Relaxed surfaces of TcAlGe (P4/nmm)

Miller indices refer to the conventional cell with roughly a = 3.2 Å, c = 8.2 Å. A slab's termination, or an adsorbate's site, needn't be the most stable one. Unless it was free, the lattice is the bulk crystal's, which may come from another functional.

A (001) slab (4 Al, 4 Ge and 4 Tc atoms), relaxed in r2SCAN:
12
Lattice="3.2258 0 0 0 3.2258 0 0 0 29.3371" pbc="T T F"
Ge 0.806 0.806 7.276
Tc 2.419 2.419 8.506
Al 0.806 0.806 9.866
Al 2.419 2.419 11.26
Tc 0.806 0.806 12.681
Ge 2.419 2.419 13.903
Ge 0.806 0.806 15.434
Tc 2.419 2.419 16.656
Al 0.806 0.806 18.077
Al 2.419 2.419 19.471
Tc 0.806 0.806 20.832
Ge 2.419 2.419 22.061
